Relaxed structures from a DFT study of the reaction O-MoF5* + H2O → O-MoF4(OH)* + HF (co-reactant's ligand exchange; following O-H* + MoF6 → O-MoF5* + HF; the grafted Mo is bonded to one O of the surface) on hydroxylated α-Al2O3(0001), with 15.3 bridging OH per nm²

They can include metastable forms and reference structures, such as a clean host or a free molecule. Learned potentials proposed many of the starting structures, and made any amorphous part.

A slab (Al49F5H22MoO85), relaxed in r2SCAN+rVV10 with the first 35 atoms held:
162
Lattice="12.5758 0 0 -6.2879 10.891 0 0 0 22.5" pbc="T T F"
Al 0.001 0 6
Al 8.085 1.556 6
Al 3.594 3.112 6
Al -0.897 4.668 6
Al 7.187 6.224 6
Al 2.696 7.78 6
Al -1.796 9.335 6
O 11.002 0.59 6.137
O 1.299 1.069 6.137
O 3.871 1.453 6.137
O 6.511 2.146 6.137
O 9.383 2.625 6.137
O -0.621 3.009 6.137
O 2.019 3.702 6.137
O 4.892 4.181 6.137
O 7.464 4.565 6.137
O -2.472 5.258 6.137
O 0.401 5.737 6.137
O 2.972 6.121 6.137
O 5.612 6.814 6.137
O -4.091 7.293 6.137
O -1.519 7.677 6.137
O 1.121 8.369 6.137
O 3.994 8.848 6.137
O 6.565 9.233 6.137
O -3.37 9.925 6.137
O -0.498 10.404 6.137
O 2.074 10.788 6.137
Al 5.39 1.038 7.002
Al 0.899 2.594 7.002
Al 8.984 4.149 7.002
Al 4.492 5.705 7.002
Al 0.001 7.261 7.002
Al -4.49 8.817 7.002
Al 3.594 10.373 7.002
Al 2.695 0.517 7.283
Al 10.779 2.072 7.282
Al 6.292 3.63 7.282
Al 1.798 5.187 7.279
Al -2.696 6.743 7.277
Al 5.391 8.3 7.283
Al 0.9 9.857 7.279
O 4.277 0.071 8.28
O 6.79 0.559 8.277
O 9.598 0.931 8.28
O -0.213 1.622 8.281
O 2.297 2.125 8.294
O 5.111 2.495 8.285
O 7.87 3.174 8.281
O 10.38 3.666 8.273
O 0.621 4.046 8.291
O 3.379 4.725 8.288
O 5.886 5.218 8.286
O 8.697 5.596 8.275
O -1.121 6.291 8.266
O 1.401 6.782 8.277
O 4.205 7.149 8.28
O 6.972 7.843 8.276
O -3.091 8.341 8.272
O -0.284 8.713 8.277
O 2.477 9.401 8.275
O 4.994 9.894 8.276
O -4.773 10.271 8.275
Al -0.916 4.668 9.137
Al 2.695 7.788 9.148
Al 8.089 1.55 9.161
Al 3.606 3.108 9.151
Al 7.191 6.222 9.151
Al -1.801 9.34 9.153
Al -6.284 10.888 9.159
Al 5.402 1.03 9.618
Al 0.893 2.586 9.62
Al 8.972 4.139 9.615
Al 4.502 5.704 9.614
Al -0.012 7.29 9.592
Al -4.489 8.816 9.61
Al 3.596 10.371 9.616
O 0.164 5.647 10.417
O 8.312 7.18 10.45
O 3.815 8.728 10.448
O 8.362 0.108 10.468
O 11.192 0.476 10.467
O 1.119 0.963 10.466
O 3.868 1.675 10.457
O 6.7 2.037 10.462
O 9.2 2.512 10.469
O -0.622 3.235 10.463
O 2.225 3.623 10.527
O 4.68 4.089 10.529
O 7.459 4.784 10.466
O -2.298 5.136 10.463
O 2.967 6.297 10.465
O 5.811 6.7 10.454
O -1.522 7.897 10.455
O 1.322 8.235 10.469
O 6.573 9.461 10.455
O -3.18 9.808 10.46
O -0.674 10.285 10.459
Al 1.682 5.22 11.252
Al 2.699 0.492 11.399
Al 10.78 2.063 11.4
Al 6.306 3.635 11.41
Al -2.692 6.739 11.385
Al 5.419 8.304 11.395
Al 0.914 9.83 11.401
Al 12.558 0.015 11.741
Al 8.061 1.561 11.74
Al 3.607 3.067 11.727
Al -0.944 4.674 11.719
Al 7.19 6.249 11.719
Al 2.756 7.753 11.725
Al -1.794 9.343 11.724
O 0.648 4.242 12.524
O 6.935 0.421 12.584
O 9.609 1.096 12.567
O -0.417 1.545 12.624
O 2.438 1.987 12.568
H 0.34 2.153 12.644
O 5.146 2.637 12.557
O 7.659 3.095 12.627
O -2.04 3.551 12.619
O 6.022 5.15 12.594
O 8.719 5.758 12.561
O -1.309 6.208 12.608
O 1.686 6.557 12.551
H -0.609 6.881 12.617
O 4.289 7.378 12.569
O 6.811 7.778 12.593
O -2.936 8.219 12.593
H 7.565 8.388 12.624
O -0.257 8.847 12.573
O 2.327 9.279 12.616
O 5.126 9.781 12.581
H 3.091 9.887 12.627
O -4.76 10.431 12.566
O -2.211 10.861 12.612
H 4.83 0.582 12.654
H 8.412 3.707 12.677
H 4.596 6.475 12.723
O 3.326 4.387 13.223
H 0.745 4.526 13.439
H 5.369 9.413 13.435
H 7.101 0.217 13.512
H 9.768 1.285 13.491
H 2.655 1.794 13.484
H 5.372 2.774 13.48
H -1.676 3.273 13.462
H 6.283 4.904 13.486
H 8.872 5.989 13.477
H 1.57 6.461 13.495
H -2.601 7.968 13.457
H -0.118 9.102 13.496
H -4.579 10.615 13.487
H 1.739 9.39 14.225
O 1.07 9.699 14.882
Mo 3.355 4.514 14.975
F 1.552 5.102 15.022
F 2.813 2.725 15.146
F 5.146 3.98 15.091
F 3.874 6.275 15.084
H 1.357 9.416 15.753
F 3.284 4.485 16.853

A slab (Al49F5H22MoO85), relaxed in r2SCAN+rVV10 with the first 35 atoms held:
162
Lattice="12.5758 0 0 -6.2879 10.891 0 0 0 22.5" pbc="T T F"
Al 0.001 0 6
Al 8.085 1.556 6
Al 3.594 3.112 6
Al -0.897 4.668 6
Al 7.187 6.224 6
Al 2.696 7.78 6
Al -1.796 9.335 6
O 11.002 0.59 6.137
O 1.299 1.069 6.137
O 3.871 1.453 6.137
O 6.511 2.146 6.137
O 9.383 2.625 6.137
O -0.621 3.009 6.137
O 2.019 3.702 6.137
O 4.892 4.181 6.137
O 7.464 4.565 6.137
O -2.472 5.258 6.137
O 0.401 5.737 6.137
O 2.972 6.121 6.137
O 5.612 6.814 6.137
O -4.091 7.293 6.137
O -1.519 7.677 6.137
O 1.121 8.369 6.137
O 3.994 8.848 6.137
O 6.565 9.233 6.137
O -3.37 9.925 6.137
O -0.498 10.404 6.137
O 2.074 10.788 6.137
Al 5.39 1.038 7.002
Al 0.899 2.594 7.002
Al 8.984 4.149 7.002
Al 4.492 5.705 7.002
Al 0.001 7.261 7.002
Al -4.49 8.817 7.002
Al 3.594 10.373 7.002
Al 2.694 0.517 7.284
Al 10.779 2.071 7.281
Al 6.292 3.63 7.282
Al 1.798 5.188 7.279
Al -2.696 6.743 7.277
Al 5.39 8.3 7.283
Al 0.901 9.856 7.279
O 4.277 0.07 8.282
O 6.788 0.559 8.277
O 9.598 0.932 8.275
O -0.211 1.623 8.279
O 2.298 2.125 8.295
O 5.111 2.495 8.288
O 7.869 3.174 8.281
O 10.38 3.667 8.272
O 0.622 4.047 8.291
O 3.379 4.725 8.289
O 5.886 5.218 8.287
O 8.696 5.597 8.275
O -1.121 6.291 8.267
O 1.401 6.782 8.276
O 4.205 7.149 8.281
O 6.972 7.843 8.275
O -3.091 8.34 8.273
O -0.285 8.714 8.277
O 2.477 9.4 8.275
O 4.994 9.893 8.275
O -4.773 10.27 8.276
Al -0.914 4.667 9.137
Al 7.189 6.224 9.148
Al 8.09 1.548 9.156
Al 3.606 3.108 9.153
Al 2.696 7.787 9.153
Al -1.802 9.339 9.152
Al -6.285 10.889 9.16
Al 5.399 1.029 9.619
Al 0.894 2.584 9.621
Al 8.973 4.14 9.613
Al 4.501 5.707 9.616
Al -0.012 7.289 9.59
Al -4.492 8.817 9.61
Al 3.598 10.369 9.616
O 0.164 5.647 10.418
O 3.81 8.726 10.447
O 8.364 0.112 10.461
O 11.192 0.483 10.453
O 1.118 0.962 10.468
O 3.867 1.674 10.46
O 6.699 2.033 10.467
O 9.2 2.514 10.465
O -0.621 3.237 10.46
O 2.225 3.622 10.528
O 4.681 4.089 10.532
O 7.458 4.782 10.463
O -2.298 5.137 10.461
O 2.968 6.298 10.467
O 5.812 6.702 10.46
O 8.311 7.179 10.451
O -1.52 7.899 10.457
O 1.318 8.232 10.465
O 6.571 9.456 10.455
O -3.18 9.809 10.462
O -0.67 10.288 10.468
Al 1.684 5.222 11.253
Al 2.691 0.492 11.408
Al 10.781 2.063 11.394
Al 6.304 3.632 11.409
Al -2.69 6.738 11.384
Al 5.409 8.315 11.404
Al 0.93 9.826 11.394
Al 12.546 0.01 11.746
Al 8.065 1.566 11.731
Al 3.606 3.065 11.731
Al -0.942 4.673 11.718
Al 7.193 6.237 11.71
Al 2.749 7.767 11.74
Al -1.798 9.347 11.721
O 0.649 4.241 12.526
O 6.952 0.416 12.611
O 9.608 1.102 12.563
O -0.423 1.547 12.618
O 2.437 1.987 12.571
H 0.337 2.152 12.643
O 5.149 2.631 12.556
O 7.66 3.096 12.624
O -2.042 3.553 12.615
O 6.026 5.149 12.597
O 8.722 5.754 12.557
O -1.31 6.206 12.608
O 1.686 6.553 12.552
H -0.604 6.873 12.619
O 4.291 7.366 12.574
O 6.83 7.771 12.599
O -2.94 8.221 12.588
H 7.585 8.387 12.601
O -0.259 8.839 12.572
O 2.29 9.278 12.618
O 5.115 9.782 12.561
O -4.768 10.429 12.566
O -2.211 10.858 12.62
H 4.822 0.587 12.666
H 8.414 3.706 12.673
H 4.574 6.447 12.68
H 3.06 9.872 12.671
O 3.334 4.382 13.228
H 0.744 4.53 13.438
H 7.328 0.159 13.457
H 9.796 1.287 13.483
H 2.642 1.788 13.489
H 5.377 2.765 13.478
H -1.677 3.271 13.458
H 6.286 4.891 13.486
H 8.884 5.969 13.475
H 1.592 6.463 13.5
H -2.63 7.975 13.462
H -0.113 9.125 13.475
H 5.277 9.521 13.49
H -4.625 10.577 13.501
H 6.205 8.093 14.251
Mo 3.371 4.5 14.982
F 1.581 5.109 15.03
O 5.849 8.648 14.974
F 2.842 2.712 15.146
F 5.165 3.965 15.085
F 3.925 6.259 15.097
H 5.088 8.151 15.29
F 3.302 4.468 16.855

A slab (Al49F5H22MoO85), relaxed in r2SCAN+rVV10 with the first 35 atoms held:
162
Lattice="12.5758 0 0 -6.2879 10.891 0 0 0 22.5" pbc="T T F"
Al 0.001 0 6
Al 8.085 1.556 6
Al 3.594 3.112 6
Al -0.897 4.668 6
Al 7.187 6.224 6
Al 2.696 7.78 6
Al -1.796 9.335 6
O 11.002 0.59 6.137
O 1.299 1.069 6.137
O 3.871 1.453 6.137
O 6.511 2.146 6.137
O 9.383 2.625 6.137
O -0.621 3.009 6.137
O 2.019 3.702 6.137
O 4.892 4.181 6.137
O 7.464 4.565 6.137
O -2.472 5.258 6.137
O 0.401 5.737 6.137
O 2.972 6.121 6.137
O 5.612 6.814 6.137
O -4.091 7.293 6.137
O -1.519 7.677 6.137
O 1.121 8.369 6.137
O 3.994 8.848 6.137
O 6.565 9.233 6.137
O -3.37 9.925 6.137
O -0.498 10.404 6.137
O 2.074 10.788 6.137
Al 5.39 1.038 7.002
Al 0.899 2.594 7.002
Al 8.984 4.149 7.002
Al 4.492 5.705 7.002
Al 0.001 7.261 7.002
Al -4.49 8.817 7.002
Al 3.594 10.373 7.002
Al 2.695 0.517 7.284
Al 10.779 2.072 7.282
Al 6.292 3.63 7.282
Al 1.798 5.187 7.279
Al -2.696 6.743 7.277
Al 5.391 8.3 7.283
Al 0.9 9.856 7.278
O 4.278 0.07 8.282
O 6.79 0.558 8.279
O 9.599 0.931 8.28
O -0.213 1.623 8.281
O 2.298 2.126 8.295
O 5.111 2.494 8.287
O 7.869 3.173 8.281
O 10.379 3.666 8.273
O 0.621 4.046 8.291
O 3.379 4.725 8.288
O 5.886 5.218 8.285
O 8.696 5.596 8.274
O -1.121 6.291 8.265
O 1.401 6.782 8.276
O 4.205 7.15 8.28
O 6.971 7.844 8.275
O -3.092 8.341 8.271
O -0.284 8.714 8.277
O 2.478 9.402 8.274
O 4.994 9.895 8.276
O -4.772 10.271 8.275
Al -0.916 4.668 9.137
Al 2.695 7.788 9.146
Al 8.089 1.549 9.159
Al 3.606 3.109 9.154
Al 7.19 6.223 9.151
Al -1.802 9.338 9.152
Al -6.283 10.889 9.159
Al 5.4 1.029 9.619
Al 0.894 2.589 9.621
Al 8.97 4.139 9.614
Al 4.502 5.703 9.615
Al -0.012 7.29 9.591
Al -4.49 8.816 9.609
Al 3.599 10.37 9.616
O 0.162 5.648 10.416
O 8.311 7.18 10.448
O 3.816 8.729 10.448
O 8.366 0.106 10.471
O 11.192 0.477 10.467
O 1.119 0.965 10.467
O 3.869 1.675 10.46
O 6.7 2.031 10.469
O 9.2 2.511 10.468
O -0.623 3.236 10.461
O 2.224 3.625 10.529
O 4.681 4.086 10.528
O 7.458 4.782 10.465
O -2.3 5.136 10.46
O 2.969 6.295 10.465
O 5.811 6.701 10.452
O -1.526 7.897 10.45
O 1.324 8.238 10.461
O 6.574 9.462 10.454
O -3.18 9.81 10.46
O -0.671 10.285 10.467
Al 1.677 5.224 11.264
Al 2.698 0.495 11.401
Al 10.782 2.064 11.398
Al 6.304 3.634 11.414
Al -2.697 6.737 11.381
Al 5.423 8.306 11.395
Al 0.921 9.823 11.397
Al 12.558 0.017 11.742
Al 8.065 1.564 11.735
Al 3.604 3.07 11.731
Al -0.946 4.675 11.717
Al 7.187 6.248 11.719
Al 2.762 7.749 11.718
Al -1.799 9.345 11.723
O 0.64 4.245 12.524
O 6.945 0.411 12.599
O 9.608 1.096 12.572
O -0.418 1.547 12.623
O 2.438 1.985 12.571
H 0.337 2.158 12.647
O 5.146 2.634 12.562
O 7.659 3.092 12.628
O -2.043 3.552 12.618
O 6.019 5.15 12.588
O 8.717 5.756 12.558
O -1.317 6.209 12.604
O 1.731 6.538 12.558
H -0.63 6.895 12.604
O 4.297 7.387 12.57
O 6.814 7.78 12.592
O -2.938 8.219 12.591
H 7.572 8.386 12.622
O -0.256 8.832 12.552
O 2.311 9.266 12.631
O 5.127 9.783 12.583
O -4.761 10.431 12.567
O -2.211 10.858 12.617
H 4.824 0.584 12.666
H 8.409 3.708 12.679
H 4.588 6.479 12.727
H 3.077 9.869 12.669
O 3.317 4.377 13.224
H 0.752 4.538 13.435
H 1.374 6.689 13.442
H 5.378 9.414 13.433
H 7.229 0.173 13.484
H 9.78 1.321 13.486
H 2.671 1.792 13.485
H 5.363 2.791 13.483
H -1.669 3.281 13.46
H 6.252 4.913 13.49
H 8.875 5.982 13.475
H -2.618 7.967 13.46
H -0.107 8.94 13.496
H -4.582 10.623 13.487
H 1.842 8.566 14.23
O 1.209 8.105 14.82
Mo 3.335 4.499 14.976
F 2.976 2.659 15.135
F 5.171 4.111 15.074
F 1.497 4.889 15.07
F 3.699 6.302 15.097
H 1.698 7.862 15.611
F 3.316 4.447 16.855

A slab (Al49F5H22MoO85), relaxed in r2SCAN+rVV10 with the first 35 atoms held:
162
Lattice="12.5758 0 0 -6.2879 10.891 0 0 0 22.5" pbc="T T F"
Al 0.001 0 6
Al 8.085 1.556 6
Al 3.594 3.112 6
Al -0.897 4.668 6
Al 7.187 6.224 6
Al 2.696 7.78 6
Al -1.796 9.335 6
O 11.002 0.59 6.137
O 1.299 1.069 6.137
O 3.871 1.453 6.137
O 6.511 2.146 6.137
O 9.383 2.625 6.137
O -0.621 3.009 6.137
O 2.019 3.702 6.137
O 4.892 4.181 6.137
O 7.464 4.565 6.137
O -2.472 5.258 6.137
O 0.401 5.737 6.137
O 2.972 6.121 6.137
O 5.612 6.814 6.137
O -4.091 7.293 6.137
O -1.519 7.677 6.137
O 1.121 8.369 6.137
O 3.994 8.848 6.137
O 6.565 9.233 6.137
O -3.37 9.925 6.137
O -0.498 10.404 6.137
O 2.074 10.788 6.137
Al 5.39 1.038 7.002
Al 0.899 2.594 7.002
Al 8.984 4.149 7.002
Al 4.492 5.705 7.002
Al 0.001 7.261 7.002
Al -4.49 8.817 7.002
Al 3.594 10.373 7.002
Al 2.695 0.517 7.284
Al 10.779 2.072 7.282
Al 6.292 3.63 7.282
Al 1.797 5.187 7.279
Al -2.696 6.743 7.277
Al 5.391 8.3 7.283
Al 0.9 9.857 7.279
O 4.277 0.071 8.28
O 6.79 0.559 8.277
O 9.598 0.931 8.28
O -0.213 1.622 8.281
O 2.297 2.125 8.294
O 5.111 2.495 8.285
O 7.87 3.174 8.281
O 10.38 3.666 8.273
O 0.621 4.046 8.291
O 3.379 4.725 8.288
O 5.886 5.218 8.286
O 8.697 5.596 8.275
O -1.121 6.291 8.266
O 1.401 6.782 8.277
O 4.205 7.149 8.28
O 6.972 7.843 8.275
O -3.091 8.341 8.272
O -0.284 8.713 8.277
O 2.477 9.401 8.275
O 4.994 9.894 8.276
O -4.773 10.271 8.275
Al -0.916 4.668 9.137
Al 2.695 7.788 9.148
Al 8.089 1.55 9.161
Al 3.607 3.108 9.151
Al 7.191 6.222 9.151
Al -1.801 9.339 9.153
Al -6.284 10.887 9.158
Al 5.402 1.03 9.618
Al 0.893 2.586 9.62
Al 8.972 4.139 9.616
Al 4.502 5.704 9.614
Al -0.012 7.29 9.592
Al -4.489 8.815 9.61
Al 3.596 10.371 9.616
O 0.164 5.647 10.417
O 8.312 7.179 10.45
O 3.814 8.728 10.447
O 8.362 0.108 10.468
O 11.191 0.475 10.466
O 1.119 0.963 10.466
O 3.868 1.676 10.457
O 6.7 2.037 10.463
O 9.2 2.511 10.469
O -0.622 3.235 10.463
O 2.225 3.622 10.527
O 4.68 4.088 10.528
O 7.459 4.784 10.465
O -2.298 5.136 10.463
O 2.967 6.297 10.464
O 5.811 6.7 10.453
O -1.522 7.897 10.455
O 1.322 8.235 10.468
O 6.573 9.461 10.454
O -3.18 9.808 10.46
O -0.674 10.285 10.459
Al 1.682 5.22 11.253
Al 2.699 0.493 11.399
Al 10.78 2.063 11.4
Al 6.306 3.634 11.41
Al -2.692 6.739 11.386
Al 5.419 8.304 11.394
Al 0.914 9.829 11.402
Al 12.558 0.014 11.741
Al 8.06 1.561 11.741
Al 3.606 3.068 11.727
Al -0.944 4.674 11.719
Al 7.189 6.248 11.719
Al 2.756 7.753 11.725
Al -1.794 9.344 11.724
O 0.648 4.242 12.525
O 6.935 0.42 12.585
O 9.609 1.096 12.567
O -0.418 1.544 12.622
O 2.438 1.988 12.57
H 0.339 2.153 12.645
O 5.146 2.638 12.558
O 7.659 3.094 12.627
O -2.04 3.551 12.618
O 6.022 5.15 12.593
O 8.719 5.757 12.561
O -1.309 6.208 12.608
O 1.685 6.558 12.551
H -0.608 6.881 12.618
O 4.289 7.378 12.568
O 6.81 7.778 12.593
O -2.936 8.22 12.593
H 7.565 8.388 12.624
O -0.257 8.847 12.572
O 2.327 9.279 12.615
O 5.125 9.78 12.581
H 3.09 9.887 12.627
O -4.761 10.431 12.566
O -2.211 10.861 12.613
H 4.829 0.583 12.655
H 8.412 3.707 12.676
H 4.595 6.474 12.723
O 3.329 4.391 13.222
H 0.745 4.525 13.439
H 5.368 9.413 13.434
H 7.102 0.215 13.513
H 9.769 1.285 13.491
H 2.66 1.792 13.485
H 5.369 2.779 13.481
H -1.677 3.273 13.462
H 6.279 4.904 13.486
H 8.865 5.983 13.48
H 1.578 6.457 13.497
H -2.603 7.968 13.457
H -0.116 9.096 13.496
H -4.58 10.616 13.487
H 1.739 9.373 14.225
O 1.069 9.672 14.886
Mo 3.365 4.52 14.974
F 1.559 5.102 15.022
F 2.841 2.726 15.146
F 5.162 3.999 15.084
F 3.88 6.283 15.082
H 1.355 9.378 15.753
F 3.292 4.488 16.851

A slab (Al49F4H21MoO85), relaxed in r2SCAN+rVV10 with the first 35 atoms held:
160
Lattice="12.5758 0 0 -6.2879 10.891 0 0 0 22.5" pbc="T T F"
Al 0.001 0 6
Al 8.085 1.556 6
Al 3.594 3.112 6
Al -0.897 4.668 6
Al 7.187 6.224 6
Al 2.696 7.78 6
Al -1.796 9.335 6
O 11.002 0.59 6.137
O 1.299 1.069 6.137
O 3.871 1.453 6.137
O 6.511 2.146 6.137
O 9.383 2.625 6.137
O -0.621 3.009 6.137
O 2.019 3.702 6.137
O 4.892 4.181 6.137
O 7.464 4.565 6.137
O -2.472 5.258 6.137
O 0.401 5.737 6.137
O 2.972 6.121 6.137
O 5.612 6.814 6.137
O -4.091 7.293 6.137
O -1.519 7.677 6.137
O 1.121 8.369 6.137
O 3.994 8.848 6.137
O 6.565 9.233 6.137
O -3.37 9.925 6.137
O -0.498 10.404 6.137
O 2.074 10.788 6.137
Al 5.39 1.038 7.002
Al 0.899 2.594 7.002
Al 8.984 4.149 7.002
Al 4.492 5.705 7.002
Al 0.001 7.261 7.002
Al -4.49 8.817 7.002
Al 3.594 10.373 7.002
Al 2.696 0.52 7.284
Al 10.779 2.074 7.282
Al 6.289 3.628 7.283
Al 1.796 5.183 7.279
Al -2.694 6.742 7.278
Al 5.393 8.301 7.279
Al 0.897 9.858 7.28
O 4.279 0.068 8.28
O 6.791 0.558 8.276
O 9.597 0.929 8.28
O -0.217 1.622 8.277
O 2.295 2.123 8.288
O 5.107 2.494 8.283
O 7.867 3.177 8.282
O 10.377 3.669 8.273
O 0.616 4.046 8.283
O 3.377 4.731 8.286
O 5.885 5.226 8.284
O 8.696 5.599 8.275
O -1.118 6.289 8.272
O 1.402 6.778 8.277
O 4.203 7.152 8.282
O 6.97 7.844 8.278
O -3.089 8.34 8.276
O -0.281 8.711 8.277
O 2.484 9.398 8.282
O 4.993 9.89 8.284
O -4.771 10.269 8.271
Al -0.91 4.663 9.146
Al 7.191 6.223 9.146
Al 2.692 7.778 9.132
Al 0.01 0.008 9.151
Al 8.084 1.551 9.159
Al 3.599 3.106 9.168
Al -1.791 9.341 9.155
Al 5.387 1.037 9.623
Al 0.896 2.595 9.624
Al 8.97 4.144 9.616
Al 4.488 5.693 9.602
Al -0.014 7.269 9.598
Al -4.47 8.822 9.602
Al 3.594 10.372 9.616
O 0.185 5.636 10.434
O 6.588 9.471 10.44
O 8.367 0.108 10.469
O 11.186 0.468 10.471
O 1.108 0.961 10.459
O 3.861 1.678 10.459
O 6.697 2.032 10.464
O 9.195 2.515 10.467
O -0.632 3.231 10.456
O 2.214 3.624 10.498
O 4.677 4.088 10.502
O 7.446 4.793 10.464
O -2.3 5.143 10.462
O 2.972 6.307 10.493
O 5.783 6.715 10.465
O 8.303 7.184 10.453
O -1.519 7.901 10.458
O 1.316 8.249 10.45
O 3.823 8.71 10.479
O -3.178 9.815 10.463
O -0.67 10.293 10.465
Al 1.711 5.185 11.339
Al 5.46 8.342 11.324
Al 2.695 0.509 11.421
Al 10.776 2.069 11.4
Al 6.274 3.627 11.405
Al -2.687 6.743 11.392
Al 0.916 9.846 11.403
Al 12.556 0.03 11.734
Al 8.059 1.584 11.736
Al -0.942 4.677 11.724
Al 7.199 6.243 11.714
Al 2.665 7.766 11.683
Al -1.804 9.356 11.726
Al 3.569 3.098 11.762
O 2.406 1.975 12.544
O 0.618 4.225 12.533
H 4.67 6.278 12.481
O 6.96 0.421 12.609
O 9.6 1.1 12.573
O -0.432 1.54 12.625
O 5.13 2.641 12.55
O 7.642 3.117 12.613
O 10.521 3.553 12.611
O 5.971 5.187 12.555
O 8.712 5.762 12.564
O -1.323 6.209 12.61
O 1.602 6.611 12.552
H -0.597 6.852 12.633
O 4.275 7.202 12.599
O 6.773 7.773 12.583
O -2.945 8.224 12.587
O -0.258 8.856 12.567
O 2.315 9.255 12.628
O 5.128 9.738 12.574
O -4.784 10.419 12.579
O -2.22 10.857 12.621
H 4.781 0.62 12.697
H 0.328 2.148 12.657
H 8.39 3.734 12.668
H 7.519 8.395 12.652
H 3.058 9.881 12.665
O 3.245 4.496 12.999
H 5.477 9.453 13.423
H 7.289 0.197 13.482
H 9.772 1.332 13.485
H 2.552 1.97 13.509
H 5.287 2.831 13.482
H -1.693 3.299 13.464
H 0.759 4.445 13.465
H 6.092 4.927 13.477
H 8.878 5.954 13.486
H 1.554 6.461 13.499
H -2.629 7.974 13.458
H -0.115 9.118 13.478
H -4.593 10.696 13.477
H 4.192 7.237 13.594
Mo 3.349 4.681 14.839
F 2.875 2.748 14.93
F 5.159 4.051 14.89
F 1.456 5.064 14.904
O 3.791 6.341 14.891
F 3.272 4.483 16.694

A slab (Al49F4H21MoO85), relaxed in r2SCAN+rVV10 with the first 35 atoms held:
160
Lattice="12.5758 0 0 -6.2879 10.891 0 0 0 22.5" pbc="T T F"
Al 0.001 0 6
Al 8.085 1.556 6
Al 3.594 3.112 6
Al -0.897 4.668 6
Al 7.187 6.224 6
Al 2.696 7.78 6
Al -1.796 9.335 6
O 11.002 0.59 6.137
O 1.299 1.069 6.137
O 3.871 1.453 6.137
O 6.511 2.146 6.137
O 9.383 2.625 6.137
O -0.621 3.009 6.137
O 2.019 3.702 6.137
O 4.892 4.181 6.137
O 7.464 4.565 6.137
O -2.472 5.258 6.137
O 0.401 5.737 6.137
O 2.972 6.121 6.137
O 5.612 6.814 6.137
O -4.091 7.293 6.137
O -1.519 7.677 6.137
O 1.121 8.369 6.137
O 3.994 8.848 6.137
O 6.565 9.233 6.137
O -3.37 9.925 6.137
O -0.498 10.404 6.137
O 2.074 10.788 6.137
Al 5.39 1.038 7.002
Al 0.899 2.594 7.002
Al 8.984 4.149 7.002
Al 4.492 5.705 7.002
Al 0.001 7.261 7.002
Al -4.49 8.817 7.002
Al 3.594 10.373 7.002
Al 2.695 0.517 7.283
Al 10.779 2.072 7.282
Al 6.292 3.63 7.281
Al 1.798 5.188 7.279
Al -2.696 6.743 7.277
Al 5.391 8.299 7.284
Al 0.901 9.856 7.279
O 4.277 0.07 8.281
O 6.789 0.559 8.277
O 9.599 0.931 8.277
O -0.213 1.622 8.281
O 2.297 2.125 8.293
O 5.111 2.495 8.286
O 7.87 3.174 8.28
O 10.38 3.667 8.273
O 0.621 4.046 8.291
O 3.379 4.725 8.286
O 5.886 5.218 8.286
O 8.697 5.596 8.276
O -1.122 6.291 8.267
O 1.4 6.782 8.276
O 4.205 7.15 8.28
O 6.971 7.843 8.277
O -3.091 8.34 8.273
O -0.285 8.714 8.277
O 2.477 9.4 8.276
O 4.994 9.894 8.277
O -4.773 10.27 8.276
Al 3.606 3.109 9.149
Al -0.915 4.667 9.138
Al 8.09 1.55 9.155
Al 7.189 6.222 9.153
Al 2.696 7.785 9.154
Al -1.802 9.339 9.151
Al -6.284 10.888 9.16
Al 5.401 1.031 9.617
Al 0.894 2.586 9.619
Al 8.971 4.141 9.615
Al 4.5 5.706 9.616
Al -0.012 7.288 9.59
Al -4.492 8.815 9.611
Al 3.597 10.368 9.617
O 0.163 5.646 10.417
O 8.364 0.113 10.462
O 11.191 0.476 10.466
O 1.118 0.963 10.467
O 3.866 1.673 10.454
O 6.7 2.035 10.465
O 9.202 2.514 10.466
O -0.62 3.235 10.463
O 2.225 3.623 10.524
O 4.68 4.088 10.528
O 7.458 4.784 10.467
O -2.297 5.136 10.465
O 2.968 6.3 10.461
O 5.809 6.699 10.458
O 8.312 7.18 10.451
O -1.521 7.899 10.457
O 1.316 8.233 10.465
O 3.811 8.728 10.451
O 6.571 9.46 10.457
O -3.18 9.809 10.461
O -0.671 10.289 10.466
Al 1.685 5.224 11.25
Al 2.695 0.494 11.4
Al 10.782 2.062 11.395
Al 6.304 3.635 11.414
Al -2.692 6.738 11.385
Al 5.411 8.303 11.401
Al 0.927 9.827 11.394
Al 12.555 0.011 11.743
Al 8.064 1.568 11.727
Al 3.606 3.064 11.721
Al -0.939 4.672 11.721
Al 7.187 6.248 11.722
Al 2.741 7.765 11.743
Al -1.8 9.347 11.719
O 5.146 2.63 12.548
O 0.652 4.241 12.529
O 1.67 6.556 12.547
O 6.944 0.423 12.605
O 9.606 1.099 12.567
O -0.417 1.545 12.624
O 2.438 1.988 12.567
H 0.341 2.153 12.642
O 7.662 3.094 12.625
O -2.037 3.549 12.62
O 6.025 5.145 12.6
O 8.721 5.759 12.561
O -1.308 6.206 12.612
H -0.592 6.861 12.62
O 4.277 7.383 12.579
O 6.806 7.776 12.596
O -2.936 8.22 12.593
H 7.556 8.391 12.628
O -0.261 8.843 12.57
O 2.281 9.281 12.617
O 5.123 9.781 12.582
O -4.762 10.431 12.568
O -2.211 10.86 12.618
H 4.821 0.591 12.661
H 8.412 3.71 12.676
H 3.044 9.88 12.679
H 4.583 6.484 12.752
O 3.339 4.391 13.223
H 0.761 4.544 13.437
H 5.351 9.416 13.441
H 7.3 0.182 13.464
H 9.778 1.316 13.483
H 2.656 1.807 13.487
H 5.365 2.758 13.476
H -1.656 3.262 13.454
H 6.288 4.901 13.492
H 8.873 5.998 13.475
H 1.652 6.401 13.495
H -2.598 7.962 13.452
H -0.105 9.129 13.47
H -4.584 10.625 13.488
Mo 3.447 4.467 14.969
O 1.675 5.215 15.02
F 2.891 2.672 15.142
F 5.192 3.738 15.114
F 4.296 6.1 15.093
H 1.357 5.381 15.917
F 3.252 4.499 16.858
